Relaxed structures: P63/mmc Zr(10-10) on P42/nmc ZrO2(001)

3 cells of Zr(10-10) on 4 of ZrO2(001), with [0001] along [110]; the film is strained by +4.8% and −1.1% in the plane and −1.7% along its normal. The learned potential PET-MAD placed the film on the substrate, for up to three pairs of terminations. DFT then relaxed up to 6 Å on each side of the interface, with the rest of the substrate held and the rest of the film rigid, and the same atoms of each slab alone.

The interface (O56Zr58), relaxed in r2SCAN+rVV10:
114
Lattice="3.5958 3.5958 0 -7.1917 7.1917 0 0 0 44.8" pbc="T T F"
O -1.817 3.603 7.188
O 1.779 3.603 7.188
O -5.412 7.199 7.188
O -1.817 7.199 7.188
Zr 1.781 1.804 8.135
Zr -1.815 5.4 8.135
Zr 1.781 5.4 8.135
Zr -1.815 8.995 8.135
O -0.016 1.808 9.073
O -3.612 5.404 9.073
O -0.016 5.404 9.073
O -3.612 9 9.073
O -1.815 3.605 9.805
O 1.781 3.605 9.805
O -5.41 7.201 9.805
O -1.815 7.201 9.805
Zr -0.019 3.597 10.775
Zr 3.577 3.597 10.775
Zr -3.615 7.193 10.775
Zr -0.019 7.193 10.775
O -0.007 1.799 11.78
O -3.602 5.395 11.78
O -0.006 5.395 11.78
O -3.602 8.991 11.78
O -1.799 3.596 12.385
O 1.796 3.596 12.385
O -5.395 7.192 12.385
O -1.799 7.192 12.385
Zr -1.798 1.798 13.394
Zr 1.798 1.798 13.394
Zr -5.394 5.394 13.394
Zr -1.798 5.394 13.394
O 0 1.798 14.435
O -3.596 5.394 14.435
O 0 5.394 14.435
O -3.596 8.99 14.435
O -1.798 3.596 14.954
O 1.798 3.596 14.954
O -5.394 7.192 14.954
O -1.798 7.192 14.954
Zr 0 0 15.995
Zr -3.596 3.596 15.995
Zr 0 3.596 15.995
Zr -3.596 7.192 15.995
O 0 1.798 17.036
O -3.596 5.394 17.036
O 0 5.394 17.036
O -3.596 8.99 17.036
O -1.798 3.596 17.555
O 1.798 3.596 17.555
O -5.394 7.192 17.555
O -1.798 7.192 17.555
Zr -1.798 1.798 18.596
Zr 1.798 1.798 18.596
Zr -5.394 5.394 18.596
Zr -1.798 5.394 18.596
O -0.006 1.72 19.614
O -3.61 5.211 19.615
O 0.006 5.459 19.646
O -3.587 9.119 19.616
O -1.718 3.579 20.085
O 1.735 3.614 20.102
O -5.295 7.197 20.235
O -1.897 7.111 20.267
Zr -0.033 0.072 21.098
Zr 0.055 7.12 21.072
Zr -0.003 3.578 21.244
Zr -3.615 7.173 21.413
O 0.466 1.85 22.121
O -3.5 9.111 22.243
O -3.743 5.222 22.256
O -0.311 5.347 22.296
O -1.98 3.325 22.572
O 2.049 3.91 22.621
O -2.124 7.077 23.091
O -5.101 7.24 23.081
Zr 1.903 2.098 23.659
Zr -1.991 5.075 23.701
Zr -1.846 8.963 23.766
Zr 1.273 5.302 23.92
O 0.566 1.401 25.133
O -3.789 5.275 25.091
O -3.538 9.191 25.096
O -0.469 5.651 25.169
Zr -0.038 3.376 25.939
Zr 2.945 3.939 26.558
Zr -2.276 5.82 26.574
Zr -4.904 8.217 26.563
Zr 0.758 6.358 26.831
Zr -1.786 8.866 26.798
Zr 1.14 2.457 28.819
Zr -1.066 4.569 28.915
Zr -3.508 7.11 28.961
Zr -2.935 10.117 29.431
Zr -0.532 7.661 29.454
Zr 1.888 5.285 29.635
Zr 0.064 3.507 31.556
Zr -2.333 5.904 31.556
Zr -4.73 8.301 31.556
Zr 3.059 4.11 32.394
Zr 0.661 6.507 32.394
Zr -1.736 8.904 32.394
Zr 1.271 2.303 34.34
Zr -1.127 4.7 34.34
Zr -3.524 7.097 34.34
Zr 1.867 5.301 35.074
Zr -0.53 7.698 35.074
Zr -2.927 10.095 35.074
Zr 0.074 3.503 36.968
Zr -2.323 5.9 36.968
Zr -4.72 8.297 36.968
Zr 3.068 4.104 37.626
Zr 0.671 6.502 37.626
Zr -1.726 8.899 37.626

The strained slab of P63/mmc Zr(10-10) alone (Zr30), relaxed in r2SCAN+rVV10:
30
Lattice="3.5958 3.5958 0 -7.1917 7.1917 0 0 0 25.6" pbc="T T F"
Zr 0.021 3.504 6.962
Zr -2.377 5.901 6.962
Zr -4.774 8.299 6.962
Zr 3.017 4.103 7.751
Zr 0.62 6.5 7.751
Zr -1.777 8.897 7.751
Zr 1.218 2.306 9.661
Zr -1.179 4.703 9.661
Zr -3.576 7.101 9.661
Zr 1.818 5.303 10.432
Zr -0.58 7.7 10.432
Zr -2.977 10.097 10.432
Zr 0.02 3.504 12.38
Zr -2.377 5.902 12.38
Zr -4.774 8.299 12.38
Zr 3.014 4.107 13.218
Zr 0.617 6.504 13.218
Zr -1.78 8.902 13.218
Zr 1.227 2.3 15.164
Zr -1.171 4.697 15.164
Zr -3.568 7.095 15.164
Zr 1.823 5.298 15.897
Zr -0.574 7.695 15.897
Zr -2.971 10.093 15.897
Zr 0.03 3.5 17.791
Zr -2.367 5.897 17.791
Zr -4.764 8.295 17.791
Zr 3.024 4.102 18.449
Zr 0.627 6.499 18.449
Zr -1.77 8.896 18.449
